Relaxed point defects in LiBeVO4 (R3)

Each is one defect in a periodic cell, named by the atoms that it adds and removes. Nearby atoms may have rearranged, and its site needn't be the most stable one. Unless it was free, the lattice is the bulk crystal's, which may come from another functional.

One O vacancy (Be12Li12O47V12, net moment 2 μB), relaxed in r2SCAN:
83
Lattice="6.6811 3.8573 -5.945 -6.6811 3.8573 -5.945 0 7.7147 5.945" pbc="T T T"
O -2.144 6.352 -9.483
O 2.217 6.532 -9.412
Be -1.59 5.433 -8.202
Be 2.692 7.479 -8.146
Be -1.561 10.195 -7.836
O -1.851 6.142 -6.807
Li 1.461 9.921 -6.767
Li 1.104 5.325 -6.656
O 2.224 6.907 -6.684
Li -2.654 7.83 -6.681
O -0.499 10.067 -6.712
O -2.183 3.798 -5.25
O 4.446 4.642 -5.278
O -4.921 5.377 -5.318
V -1.49 5.418 -5.252
Li 5.501 6.28 -5.325
O 0.436 13.086 -5.271
Li -4.062 3.517 -5.241
V 2.686 7.596 -5.187
O 4.389 7.833 -5.184
O -2.334 11.433 -5.185
Li -1.546 13.224 -5.184
V -1.245 10.124 -5.147
O -2.158 8.708 -4.982
O 1.954 9.125 -5
O 0.212 5.351 -4.931
O 2.244 6.606 -3.87
O -0.151 10.243 -3.857
V -4.242 5.979 -3.824
O -2.346 6.31 -3.844
O 2.221 3.991 -3.73
V 3.92 4.064 -3.746
Be 1.221 5.315 -3.722
O -4.318 7.755 -3.714
Be -2.743 7.941 -3.68
Be 1.472 10.007 -3.724
O 2.129 11.49 -3.725
V 1.175 12.918 -3.722
O 0.031 12.889 -2.46
O 4.514 5.045 -2.449
O -4.583 5.118 -2.36
V -1.273 2.39 -2.264
O 0.432 5.399 -2.269
O 4.523 7.698 -2.258
O -2.18 8.522 -2.257
O 1.771 9.265 -2.289
V -4.031 11.462 -2.271
O -2.341 11.692 -2.301
O -2.339 3.717 -2.23
Li -1.555 5.502 -2.191
Li 2.566 7.499 -2.196
V 5.219 9.287 -2.241
Li -1.139 10.201 -2.159
O 1.946 1.423 -2.065
O -6.481 9.067 -2.026
O 4.455 12.563 -2.037
O -0.168 2.504 -0.965
O -4.503 10.437 -0.987
O 4.607 10.192 -0.938
Be 1.455 2.266 -0.76
O 2.12 3.776 -0.78
Be -5.438 9.123 -0.762
V 1.539 10.006 -0.755
O 2.334 11.524 -0.752
Be 3.95 11.702 -0.773
V 1.191 5.206 -0.743
O -4.449 7.834 -0.748
V -2.738 7.916 -0.747
O -2.112 6.334 -0.512
O 2.253 6.541 -0.519
O -0.129 10.268 -0.505
O 0.059 5.166 0.536
O -2.203 8.888 0.536
O 2.131 9.026 0.508
Be -1.545 5.431 0.72
Be 2.703 7.504 0.725
Be -1.25 10.229 0.718
Li 1.166 5.292 2.216
O -1.753 6.163 2.191
O 2.156 6.971 2.158
Li -2.654 7.902 2.205
Li 1.449 9.919 2.193
O -0.484 10.028 2.166
